Relaxed structures from a DFT study of these cases:
- MoO2Cl2 adsorbed on a full inhibitor layer of benzenethiol (bound by PhSH + OH* → C6H5S* + H2O; 2.7 per nm²) on amorphous Al2O3 with 7.2 OH per nm²
- the reaction [C6H5S]* + MoO2Cl2 → Cl* + [C6H5S]MoO2Cl at a full inhibitor layer of benzenethiol (bound by PhSH + OH* → C6H5S* + H2O; 2.7 per nm²) on amorphous Al2O3 with 7.2 OH per nm²
- MoO2Cl2 adsorbed on a full inhibitor layer of benzenethiol (bound by PhSH + OH* → C6H5S* + H2O; 2.7 per nm²), less one molecule per cell, on amorphous Al2O3 with 7.2 OH per nm²
- the reaction [C6H5S]* + MoO2Cl2 → Cl* + [C6H5S]MoO2Cl at a full inhibitor layer of benzenethiol (bound by PhSH + OH* → C6H5S* + H2O; 2.7 per nm²), less one molecule per cell, on amorphous Al2O3 with 7.2 OH per nm²
- the reaction O-H* + MoO2Cl2 → O-MoO2Cl* + HCl at a full inhibitor layer of benzenethiol (bound by PhSH + OH* → C6H5S* + H2O; 2.7 per nm²), less one molecule per cell, on amorphous Al2O3 with 7.2 OH per nm²

They can include metastable forms and reference structures, such as a clean host or a free molecule. Learned potentials proposed many of the starting structures, and made any amorphous part.

A slab (Al36C12ClH21O58S2), relaxed in r2SCAN+rVV10 with the first 52 atoms held:
130
Lattice="10.3634 0 0 -0.0736 10.699 0 0 0 30" pbc="T T F"
H 0.559 4.656 6
H 9.607 0.713 6.199
H 5.632 10.403 6.731
O 0.467 5.129 6.829
O 9.748 10.666 6.761
H 9.216 6.821 7.071
O 5.081 10.394 7.52
H 5.85 3.325 7.611
H 1.074 0.032 7.696
O 8.667 6.339 7.703
O 9.895 2.857 7.856
O 7.309 9.059 7.923
O 7.394 1.112 8.008
O 5.21 2.731 8.013
O 2.407 3.369 8.13
Al 9.449 4.684 8.081
Al 1.776 5.05 8.104
O 2.843 6.349 8.106
Al 8.641 10.293 8.097
O 1.708 0.529 8.281
Al 1.059 2.227 8.485
Al 5.694 1.061 8.626
O 7.882 4.029 8.639
O 9.609 8.793 8.656
Al 8.473 2.212 8.85
Al 5.698 9.097 8.78
Al 8.071 7.672 8.858
O 3.776 9.044 9.201
Al 3.864 3.176 9.336
O 0.419 4.942 9.326
O 9.387 0.712 9.424
Al 3.141 7.388 9.432
O 4.031 1.361 9.509
O 6.329 7.542 9.528
Al 2.936 10.63 9.5
O 5.972 10.427 9.972
Al 6.879 4.149 10.114
O 0.801 2.328 10.245
O 5.134 4.168 10.174
Al 10.305 8.272 10.16
O 1.593 7.613 10.329
O 9.011 7.104 10.36
O 7.605 2.534 10.503
O 2.728 4.054 10.619
Al 0.226 0.58 10.739
O 4.096 6.629 10.674
Al 0.954 4.024 10.781
O 1.936 10.629 10.955
O 7.274 5.504 11.122
Al 5.875 6.843 11.183
O 9.971 9.604 11.252
Al 4.009 4.947 11.604
Al 5.894 10.105 11.632
Al 8.885 5.931 11.695
O 10.059 4.549 11.951
Al 7.999 1.814 12.088
Al 1.996 7.27 12.082
O 9.729 1.315 12.23
O 6.387 8.449 12.199
O 4.392 10.542 12.453
O 6.883 0.537 12.583
O 2.473 5.647 12.562
O 5.238 5.974 12.62
O 0.293 7.453 12.692
Al 2.563 10.4 12.709
O 4.488 3.583 12.78
Al 10.092 9.141 12.899
O 2.755 8.532 13.052
O 7.585 3.107 13.167
O 2.285 1.442 13.308
O 8.627 5.953 13.49
O 0.881 10.224 13.553
Al 0.392 1.203 13.729
Al 3.469 2.593 13.829
Al 5.988 3.347 13.788
Al 9.708 4.396 13.803
Al 7.082 8.53 13.885
Al 5.346 0.259 13.99
O 8.832 8.639 13.989
Al 2.274 5.362 14.311
Al 5.139 6.158 14.327
O 0.283 2.913 14.366
O 5.046 1.915 14.487
O 0.562 5.531 14.529
Al 9.986 7.065 14.476
H 1.263 3.259 14.682
O 2.576 3.729 14.794
O 6.506 7.157 14.794
O 6.586 10.013 14.794
O 3.757 10.072 14.805
O 6.043 4.728 14.917
O 3.495 6.574 14.851
Al 2.88 8.352 14.911
O 9.408 0.907 15.008
Al 7.646 5.643 15.065
O 1.043 8.05 15.243
O 8.646 4.157 15.28
Al 8.028 0.045 15.72
H 3.636 10.464 15.693
Al 9.158 2.564 15.81
O 8.886 6.698 15.921
H 0.968 8.154 16.206
O 7.556 1.701 16.297
H 8.573 7.491 16.42
H 6.852 1.933 16.912
H 1.926 0.183 16.999
S 3.346 8.317 17.214
S 8.049 9.255 17.383
C 2.897 0.36 17.456
H 2.621 2.482 17.52
Cl 10.337 2.777 17.57
C 3.671 9.974 17.741
C 3.279 1.661 17.773
H 10.253 7.615 18.216
C 4.481 1.901 18.432
C 4.854 10.226 18.444
C 9.402 9.572 18.496
H 4.764 2.915 18.692
C -0.038 8.558 18.747
H 5.506 9.398 18.687
C 5.287 0.823 18.79
H 8.824 0.849 19.03
C 9.546 0.065 19.213
H 6.209 0.984 19.341
C 0.956 8.746 19.7
H 1.673 7.956 19.879
C 0.191 0.252 20.148
C 1.041 9.943 20.397
H 0.254 1.195 20.677
H 1.826 10.094 21.126

A molecule (C6ClH5MoO2S), relaxed in r2SCAN+rVV10:
16
C6ClH5MoO2S
S 0.541 -2.298 0.425
C -0.325 -0.75 0.21
C -0.736 -0.032 1.334
C -1.436 1.152 1.167
C -1.727 1.622 -0.11
C -1.319 0.903 -1.225
C -0.617 -0.286 -1.073
H -0.496 -0.399 2.324
H -1.753 1.712 2.038
H -2.271 2.55 -0.233
H -1.543 1.266 -2.221
H -0.298 -0.853 -1.938
Mo 2.597 -1.335 0.012
O 3.731 -2.496 0.451
O 2.775 0.013 1.009
Cl 2.878 -0.769 -2.169

A slab (Al36C12Cl2H22MoO61S2), relaxed in r2SCAN+rVV10 with the first 52 atoms held:
136
Lattice="10.3634 0 0 -0.0736 10.699 0 0 0 30" pbc="T T F"
H 0.559 4.656 6
H 9.607 0.713 6.199
H 5.632 10.403 6.731
O 0.467 5.129 6.829
O 9.748 10.666 6.761
H 9.216 6.821 7.071
O 5.081 10.394 7.52
H 5.85 3.325 7.611
H 1.074 0.032 7.696
O 8.667 6.339 7.703
O 9.895 2.857 7.856
O 7.309 9.059 7.923
O 7.394 1.112 8.008
O 5.21 2.731 8.013
O 2.407 3.369 8.13
Al 9.449 4.684 8.081
Al 1.776 5.05 8.104
O 2.843 6.349 8.106
Al 8.641 10.293 8.097
O 1.708 0.529 8.281
Al 1.059 2.227 8.485
Al 5.694 1.061 8.626
O 7.882 4.029 8.639
O 9.609 8.793 8.656
Al 8.473 2.212 8.85
Al 5.698 9.097 8.78
Al 8.071 7.672 8.858
O 3.776 9.044 9.201
Al 3.864 3.176 9.336
O 0.419 4.942 9.326
O 9.387 0.712 9.424
Al 3.141 7.388 9.432
O 4.031 1.361 9.509
O 6.329 7.542 9.528
Al 2.936 10.63 9.5
O 5.972 10.427 9.972
Al 6.879 4.149 10.114
O 0.801 2.328 10.245
O 5.134 4.168 10.174
Al 10.305 8.272 10.16
O 1.593 7.613 10.329
O 9.011 7.104 10.36
O 7.605 2.534 10.503
O 2.728 4.054 10.619
Al 0.226 0.58 10.739
O 4.096 6.629 10.674
Al 0.954 4.024 10.781
O 1.936 10.629 10.955
O 7.274 5.504 11.122
Al 5.875 6.843 11.183
O 9.971 9.604 11.252
Al 4.009 4.947 11.604
Al 5.907 10.121 11.646
Al 8.878 5.924 11.704
O 10.049 4.548 11.945
Al 8.033 1.834 12.098
Al 2.006 7.26 12.059
O 9.753 1.307 12.224
O 6.395 8.451 12.194
O 4.406 10.538 12.522
O 6.884 0.58 12.588
O 2.479 5.648 12.561
O 5.24 5.971 12.61
O 0.343 7.497 12.723
Al 2.565 10.428 12.678
O 4.544 3.567 12.779
Al 10.107 9.168 12.9
O 2.797 8.546 12.976
O 7.689 3.124 13.231
O 2.309 1.45 13.32
O 8.651 6.002 13.491
O 0.919 10.225 13.559
Al 0.413 1.218 13.729
Al 3.501 2.607 13.842
Al 6.044 3.34 13.818
Al 9.587 4.427 13.838
Al 7.101 8.463 13.877
Al 5.396 0.251 14.025
O 8.847 8.686 13.985
O 0.238 2.943 14.342
Al 2.264 5.351 14.307
Al 5.194 6.105 14.316
Al 9.97 7.051 14.431
O 5.064 1.899 14.511
O 0.553 5.529 14.533
H 1.163 3.28 14.673
Al 2.933 8.289 14.749
O 2.613 3.742 14.794
O 3.533 6.571 14.82
O 6.508 7.141 14.828
O 6.604 9.955 14.775
O 9.429 0.907 14.948
O 6.046 4.692 14.949
O 3.784 9.926 14.944
O 1.219 8.018 15.324
O 8.646 4.2 15.431
Al 7.571 5.677 15.545
Al 8.035 10.645 15.628
Al 9.11 2.528 15.82
O 8.977 6.844 15.939
H 3.711 10.264 15.854
O 7.517 1.59 16.189
H 1.159 7.696 16.238
H 8.731 7.669 16.406
H 6.838 1.786 16.842
O 8.462 9.479 16.839
H 1.933 4.443 17.298
O 6.849 5.97 17.265
S 4.23 8.016 17.286
H 9.085 9.734 17.523
O 4.195 5.22 17.619
S 10.319 2.374 17.686
H 2.253 9.935 17.742
C 1.121 4.87 17.872
C 4.382 9.635 17.945
C 3.203 10.396 17.998
H 2.066 6.779 18.1
C 0.018 4.083 18.195
H 6.511 9.639 18.25
Mo 5.446 6.101 18.316
C 1.181 6.188 18.313
C 5.599 10.217 18.31
C 3.319 1.029 18.383
H 2.404 1.61 18.394
C 5.694 0.84 18.741
C 4.527 1.6 18.763
C 9.353 4.626 18.963
H 6.632 1.279 19.07
H 4.557 2.631 19.087
C 0.144 6.735 19.063
H 8.509 4.005 19.235
C 9.409 5.947 19.387
H 0.208 7.757 19.421
Cl 6.028 4.5 19.89
H 8.6 6.35 19.985
Cl 5.546 7.581 20.127

A slab (Al36C12Cl2H22MoO61S2), relaxed in r2SCAN+rVV10 with the first 52 atoms held:
136
Lattice="10.3634 0 0 -0.0736 10.699 0 0 0 30" pbc="T T F"
H 0.559 4.656 6
H 9.607 0.713 6.199
H 5.632 10.403 6.731
O 0.467 5.129 6.829
O 9.748 10.666 6.761
H 9.216 6.821 7.071
O 5.081 10.394 7.52
H 5.85 3.325 7.611
H 1.074 0.032 7.696
O 8.667 6.339 7.703
O 9.895 2.857 7.856
O 7.309 9.059 7.923
O 7.394 1.112 8.008
O 5.21 2.731 8.013
O 2.407 3.369 8.13
Al 9.449 4.684 8.081
Al 1.776 5.05 8.104
O 2.843 6.349 8.106
Al 8.641 10.293 8.097
O 1.708 0.529 8.281
Al 1.059 2.227 8.485
Al 5.694 1.061 8.626
O 7.882 4.029 8.639
O 9.609 8.793 8.656
Al 8.473 2.212 8.85
Al 5.698 9.097 8.78
Al 8.071 7.672 8.858
O 3.776 9.044 9.201
Al 3.864 3.176 9.336
O 0.419 4.942 9.326
O 9.387 0.712 9.424
Al 3.141 7.388 9.432
O 4.031 1.361 9.509
O 6.329 7.542 9.528
Al 2.936 10.63 9.5
O 5.972 10.427 9.972
Al 6.879 4.149 10.114
O 0.801 2.328 10.245
O 5.134 4.168 10.174
Al 10.305 8.272 10.16
O 1.593 7.613 10.329
O 9.011 7.104 10.36
O 7.605 2.534 10.503
O 2.728 4.054 10.619
Al 0.226 0.58 10.739
O 4.096 6.629 10.674
Al 0.954 4.024 10.781
O 1.936 10.629 10.955
O 7.274 5.504 11.122
Al 5.875 6.843 11.183
O 9.971 9.604 11.252
Al 4.009 4.947 11.604
Al 5.88 10.11 11.636
Al 8.889 5.922 11.7
O 10.063 4.551 11.942
Al 8.014 1.812 12.088
Al 2.013 7.235 12.087
O 9.732 1.302 12.207
O 6.378 8.456 12.2
O 4.393 10.555 12.511
O 6.871 0.548 12.583
O 5.261 5.965 12.605
O 2.518 5.646 12.668
O 0.308 7.444 12.67
Al 2.555 10.425 12.657
O 4.523 3.582 12.778
Al 10.131 9.143 12.896
O 2.761 8.565 13.002
O 7.614 3.1 13.176
O 2.317 1.45 13.296
O 8.631 5.938 13.5
O 0.915 10.247 13.53
Al 0.389 1.232 13.72
Al 3.527 2.561 13.781
Al 6.026 3.357 13.797
Al 9.727 4.355 13.818
Al 7.11 8.526 13.873
Al 5.435 0.263 14.002
O 8.857 8.627 13.955
Al 5.2 6.178 14.302
O 0.215 2.886 14.354
Al 9.973 7.045 14.433
O 5.076 1.913 14.496
O 0.555 5.529 14.509
Al 2.282 5.451 14.506
O 2.643 3.714 14.815
O 3.591 6.69 14.805
O 6.547 7.167 14.801
Al 2.903 8.376 14.814
O 6.652 10.003 14.796
H 1.709 3.346 14.919
O 6.062 4.738 14.906
O 3.929 9.932 14.944
O 9.456 0.829 14.967
Al 7.681 5.64 15.112
O 1.078 8.057 15.167
O 8.653 4.152 15.331
Al 8.071 10.632 15.716
Al 9.247 2.516 15.753
O 8.906 6.763 15.928
H 4.023 10.16 15.884
H 0.854 8.34 16.064
H 8.614 7.611 16.336
O 7.69 1.57 16.369
O 2.166 5.648 16.7
O 8.477 9.326 16.78
H 7.076 1.794 17.072
S 2.943 8.371 17.33
H 0.865 0.026 17.398
O 4.826 5.873 17.49
S 0.143 2.857 17.592
H 8.928 9.534 17.605
H 3.075 0.512 17.721
Mo 3.233 5.911 18.036
C 4.189 9.425 18.026
C 4.024 0.107 18.059
C 0.386 0.193 18.357
H 5.594 7.858 18.483
C 5.393 8.919 18.522
C 4.991 0.963 18.578
H 4.787 2.026 18.611
C 10.27 1.472 18.665
H 0.595 8.87 19.022
C 6.176 0.454 19.096
Cl 3.06 3.891 19.096
C 6.332 9.781 19.068
C 0.186 9.845 19.267
H 6.916 1.115 19.532
H 7.254 9.38 19.472
C 9.665 1.671 19.911
Cl 2.863 6.921 20.112
H 9.309 2.662 20.166
C 9.937 10.054 20.498
C 9.534 0.622 20.814
H 9.851 9.24 21.208
H 9.063 0.801 21.774

A slab (Al36C12Cl2H22MoO61S2), relaxed in r2SCAN+rVV10 with the first 52 atoms held:
136
Lattice="10.3634 0 0 -0.0736 10.699 0 0 0 30" pbc="T T F"
H 0.559 4.656 6
H 9.607 0.713 6.199
H 5.632 10.403 6.731
O 0.467 5.129 6.829
O 9.748 10.666 6.761
H 9.216 6.821 7.071
O 5.081 10.394 7.52
H 5.85 3.325 7.611
H 1.074 0.032 7.696
O 8.667 6.339 7.703
O 9.895 2.857 7.856
O 7.309 9.059 7.923
O 7.394 1.112 8.008
O 5.21 2.731 8.013
O 2.407 3.369 8.13
Al 9.449 4.684 8.081
Al 1.776 5.05 8.104
O 2.843 6.349 8.106
Al 8.641 10.293 8.097
O 1.708 0.529 8.281
Al 1.059 2.227 8.485
Al 5.694 1.061 8.626
O 7.882 4.029 8.639
O 9.609 8.793 8.656
Al 8.473 2.212 8.85
Al 5.698 9.097 8.78
Al 8.071 7.672 8.858
O 3.776 9.044 9.201
Al 3.864 3.176 9.336
O 0.419 4.942 9.326
O 9.387 0.712 9.424
Al 3.141 7.388 9.432
O 4.031 1.361 9.509
O 6.329 7.542 9.528
Al 2.936 10.63 9.5
O 5.972 10.427 9.972
Al 6.879 4.149 10.114
O 0.801 2.328 10.245
O 5.134 4.168 10.174
Al 10.305 8.272 10.16
O 1.593 7.613 10.329
O 9.011 7.104 10.36
O 7.605 2.534 10.503
O 2.728 4.054 10.619
Al 0.226 0.58 10.739
O 4.096 6.629 10.674
Al 0.954 4.024 10.781
O 1.936 10.629 10.955
O 7.274 5.504 11.122
Al 5.875 6.843 11.183
O 9.971 9.604 11.252
Al 4.009 4.947 11.604
Al 5.906 10.121 11.646
Al 8.878 5.924 11.705
O 10.048 4.547 11.944
Al 8.033 1.834 12.098
Al 2.005 7.261 12.061
O 9.752 1.307 12.223
O 6.394 8.45 12.192
O 4.405 10.536 12.521
O 6.883 0.58 12.587
O 2.477 5.647 12.559
O 5.24 5.97 12.609
O 0.34 7.496 12.722
Al 2.564 10.425 12.681
O 4.542 3.566 12.778
Al 10.105 9.167 12.9
O 2.795 8.544 12.982
O 7.689 3.124 13.23
O 2.308 1.449 13.319
O 8.649 6.002 13.491
O 0.917 10.224 13.558
Al 0.412 1.217 13.729
Al 3.499 2.607 13.841
Al 6.043 3.338 13.817
Al 9.583 4.426 13.838
Al 7.1 8.462 13.876
Al 5.391 0.25 14.026
O 8.845 8.685 13.986
O 0.234 2.942 14.344
Al 2.261 5.349 14.306
Al 5.192 6.102 14.314
Al 9.969 7.05 14.432
O 5.062 1.899 14.51
O 0.55 5.527 14.532
H 1.161 3.279 14.674
O 2.608 3.74 14.793
O 3.532 6.566 14.818
O 6.505 7.14 14.825
Al 2.935 8.287 14.758
O 6.602 9.955 14.774
O 9.427 0.906 14.947
O 6.045 4.69 14.947
O 3.778 9.934 14.943
O 1.216 8.016 15.324
O 8.643 4.201 15.43
Al 7.568 5.677 15.545
Al 8.032 10.645 15.627
Al 9.11 2.529 15.818
O 8.974 6.843 15.939
H 3.706 10.272 15.852
O 7.516 1.59 16.187
H 1.15 7.704 16.241
H 8.728 7.667 16.407
H 6.836 1.786 16.84
O 8.458 9.479 16.839
H 1.926 4.456 17.301
O 6.835 5.978 17.26
S 4.215 8.018 17.265
H 9.068 9.736 17.533
O 4.182 5.218 17.608
S 10.32 2.378 17.683
H 2.228 9.921 17.78
C 1.11 4.879 17.874
C 4.362 9.633 17.94
C 3.18 10.385 18.023
H 2.049 6.79 18.11
C 0.009 4.087 18.193
H 6.495 9.641 18.208
Mo 5.428 6.106 18.304
C 1.164 6.196 18.318
C 5.582 10.216 18.288
C 3.297 1.015 18.42
H 2.381 1.592 18.454
C 5.68 0.835 18.731
C 4.509 1.588 18.782
H 6.622 1.276 19.045
C 9.34 4.625 18.957
H 4.54 2.616 19.116
C 0.125 6.737 19.068
H 8.498 4.001 19.226
C 9.391 5.945 19.385
H 0.187 7.758 19.429
Cl 6.015 4.507 19.879
H 8.578 6.344 19.981
Cl 5.503 7.585 20.117

A slab (Al36C12H22O59S2), relaxed in r2SCAN+rVV10 with the first 52 atoms held:
131
Lattice="10.3634 0 0 -0.0736 10.699 0 0 0 27.5" pbc="T T F"
H 0.559 4.656 6
H 9.607 0.713 6.199
H 5.632 10.403 6.731
O 0.467 5.129 6.829
O 9.748 10.666 6.761
H 9.216 6.821 7.071
O 5.081 10.394 7.52
H 5.85 3.325 7.611
H 1.074 0.032 7.696
O 8.667 6.339 7.703
O 9.895 2.857 7.856
O 7.309 9.059 7.923
O 7.394 1.112 8.008
O 5.21 2.731 8.013
O 2.407 3.369 8.13
Al 9.449 4.684 8.081
Al 1.776 5.05 8.104
O 2.843 6.349 8.106
Al 8.641 10.293 8.097
O 1.708 0.529 8.281
Al 1.059 2.227 8.485
Al 5.694 1.061 8.626
O 7.882 4.029 8.639
O 9.609 8.793 8.656
Al 8.473 2.212 8.85
Al 5.698 9.097 8.78
Al 8.071 7.672 8.858
O 3.776 9.044 9.201
Al 3.864 3.176 9.336
O 0.419 4.942 9.326
O 9.387 0.712 9.424
Al 3.141 7.388 9.432
O 4.031 1.361 9.509
O 6.329 7.542 9.528
Al 2.936 10.63 9.5
O 5.972 10.427 9.972
Al 6.879 4.149 10.114
O 0.801 2.328 10.245
O 5.134 4.168 10.174
Al 10.305 8.272 10.16
O 1.593 7.613 10.329
O 9.011 7.104 10.36
O 7.605 2.534 10.503
O 2.728 4.054 10.619
Al 0.226 0.58 10.739
O 4.096 6.629 10.674
Al 0.954 4.024 10.781
O 1.936 10.629 10.955
O 7.274 5.504 11.122
Al 5.875 6.843 11.183
O 9.971 9.604 11.252
Al 4.009 4.947 11.604
Al 5.895 10.112 11.634
Al 8.888 5.932 11.702
O 10.057 4.548 11.958
Al 8.009 1.818 12.09
Al 1.991 7.266 12.081
O 9.739 1.328 12.213
O 6.379 8.444 12.188
O 4.393 10.533 12.472
O 6.886 0.547 12.579
O 2.471 5.647 12.568
O 5.235 5.974 12.623
O 0.277 7.437 12.677
Al 2.56 10.399 12.699
O 4.507 3.576 12.776
Al 10.092 9.135 12.897
O 2.743 8.532 13.053
O 7.617 3.113 13.187
O 2.295 1.438 13.311
O 8.616 5.937 13.511
O 0.88 10.226 13.54
Al 0.393 1.207 13.711
Al 3.479 2.594 13.826
Al 6.002 3.334 13.793
Al 9.688 4.378 13.816
Al 7.065 8.504 13.87
Al 5.348 0.244 14.007
O 8.815 8.627 13.961
Al 2.265 5.363 14.317
Al 5.129 6.143 14.329
O 0.292 2.912 14.368
O 5.049 1.906 14.488
O 0.548 5.525 14.54
Al 9.967 7.056 14.463
H 1.254 3.258 14.681
O 2.597 3.736 14.792
O 6.492 7.146 14.805
O 3.782 10.031 14.844
O 6.583 9.979 14.778
O 9.392 0.909 14.929
O 6.044 4.718 14.921
O 3.488 6.583 14.858
Al 2.857 8.35 14.914
Al 7.638 5.639 15.098
O 1.015 8.045 15.205
O 8.656 4.152 15.335
H 3.691 10.4 15.744
Al 7.995 10.672 15.656
Al 9.125 2.512 15.823
O 8.856 6.765 15.937
H 0.917 8.223 16.155
O 7.532 1.612 16.253
H 8.563 7.607 16.342
O 8.424 9.451 16.812
H 6.84 1.816 16.891
H 2.039 0.385 17.288
S 3.095 8.374 17.28
H 9.041 9.694 17.507
C 3.07 0.439 17.623
S 10.331 2.431 17.709
H 9.364 5.171 17.714
C 3.745 9.955 17.744
H 3.026 2.568 17.834
C 3.626 1.673 17.947
C 5.054 10.042 18.232
H 5.645 9.139 18.322
C 4.927 1.746 18.437
C 8.838 4.633 18.492
C 5.664 0.573 18.591
H 5.355 2.701 18.722
C 9.129 3.283 18.713
H 6.672 0.618 18.989
H 7.658 6.321 19.077
C 7.878 5.276 19.264
C 8.48 2.609 19.749
H 8.729 1.572 19.943
C 7.218 4.595 20.282
C 7.533 3.264 20.528
H 6.472 5.1 20.883
H 7.035 2.726 21.327

A slab (Al36C12Cl2H22MoO61S2), relaxed in r2SCAN+rVV10 with the first 52 atoms held:
136
Lattice="10.3634 0 0 -0.0736 10.699 0 0 0 30" pbc="T T F"
H 0.559 4.656 6
H 9.607 0.713 6.199
H 5.632 10.403 6.731
O 0.467 5.129 6.829
O 9.748 10.666 6.761
H 9.216 6.821 7.071
O 5.081 10.394 7.52
H 5.85 3.325 7.611
H 1.074 0.032 7.696
O 8.667 6.339 7.703
O 9.895 2.857 7.856
O 7.309 9.059 7.923
O 7.394 1.112 8.008
O 5.21 2.731 8.013
O 2.407 3.369 8.13
Al 9.449 4.684 8.081
Al 1.776 5.05 8.104
O 2.843 6.349 8.106
Al 8.641 10.293 8.097
O 1.708 0.529 8.281
Al 1.059 2.227 8.485
Al 5.694 1.061 8.626
O 7.882 4.029 8.639
O 9.609 8.793 8.656
Al 8.473 2.212 8.85
Al 5.698 9.097 8.78
Al 8.071 7.672 8.858
O 3.776 9.044 9.201
Al 3.864 3.176 9.336
O 0.419 4.942 9.326
O 9.387 0.712 9.424
Al 3.141 7.388 9.432
O 4.031 1.361 9.509
O 6.329 7.542 9.528
Al 2.936 10.63 9.5
O 5.972 10.427 9.972
Al 6.879 4.149 10.114
O 0.801 2.328 10.245
O 5.134 4.168 10.174
Al 10.305 8.272 10.16
O 1.593 7.613 10.329
O 9.011 7.104 10.36
O 7.605 2.534 10.503
O 2.728 4.054 10.619
Al 0.226 0.58 10.739
O 4.096 6.629 10.674
Al 0.954 4.024 10.781
O 1.936 10.629 10.955
O 7.274 5.504 11.122
Al 5.875 6.843 11.183
O 9.971 9.604 11.252
Al 4.009 4.947 11.604
Al 5.907 10.108 11.633
Al 8.883 5.931 11.698
O 10.055 4.549 11.955
Al 8.004 1.817 12.092
Al 1.991 7.27 12.083
O 9.734 1.332 12.197
O 6.399 8.444 12.193
O 4.393 10.526 12.44
O 6.893 0.536 12.594
O 2.461 5.645 12.559
O 5.237 5.98 12.624
O 0.28 7.457 12.698
Al 2.557 10.397 12.725
O 4.494 3.59 12.776
Al 10.073 9.149 12.902
O 2.753 8.522 13.053
O 7.598 3.113 13.184
O 2.259 1.459 13.266
O 8.625 5.952 13.504
O 0.865 10.225 13.555
Al 0.374 1.208 13.701
Al 3.449 2.599 13.795
Al 5.985 3.329 13.798
Al 9.698 4.385 13.806
Al 7.069 8.506 13.88
Al 5.291 0.248 13.991
O 8.821 8.651 14.014
Al 2.267 5.36 14.308
Al 5.132 6.143 14.333
O 0.271 2.901 14.387
O 5.011 1.908 14.463
O 0.551 5.512 14.531
Al 10.005 7.06 14.469
H 1.257 3.253 14.692
O 3.626 10.146 14.743
O 9.27 0.942 14.83
O 2.564 3.722 14.783
O 6.506 7.14 14.803
O 6.511 9.967 14.795
O 6.043 4.715 14.919
O 3.492 6.557 14.85
Al 2.89 8.355 14.915
Al 7.634 5.64 15.073
O 8.66 4.175 15.321
O 1.098 7.963 15.261
Al 7.939 0.097 15.609
H 3.447 10.579 15.597
Al 9.072 2.525 15.746
O 8.883 6.718 15.924
O 7.408 1.736 16.146
H 0.985 7.96 16.233
H 8.643 7.446 16.506
O 0.918 10.461 16.592
H 6.813 1.906 16.892
O 8.493 9.921 16.997
H 2.779 0.523 17.119
S 3.655 8.357 17.139
C 3.769 0.453 17.552
H 9.815 5.068 17.631
S 10.239 2.219 17.656
C 4.323 9.903 17.692
Mo 10.168 9.918 17.746
O 0.098 8.241 17.846
H 3.831 2.561 17.902
C 4.353 1.619 18.033
C 5.55 9.87 18.371
C 9.294 4.665 18.49
H 6.052 8.92 18.509
C 5.568 1.57 18.707
C 9.317 3.292 18.745
C 6.188 0.332 18.879
H 6.011 2.469 19.123
H 8.606 6.581 19.149
C 8.605 5.514 19.346
H 7.125 0.265 19.418
C 8.679 2.788 19.877
Cl 0.262 10.447 19.951
H 8.728 1.73 20.096
C 7.951 5.011 20.466
C 8.001 3.648 20.732
H 8.975 9.083 20.97
H 7.425 5.681 21.133
Cl 7.769 8.682 21.193
H 7.51 3.246 21.61
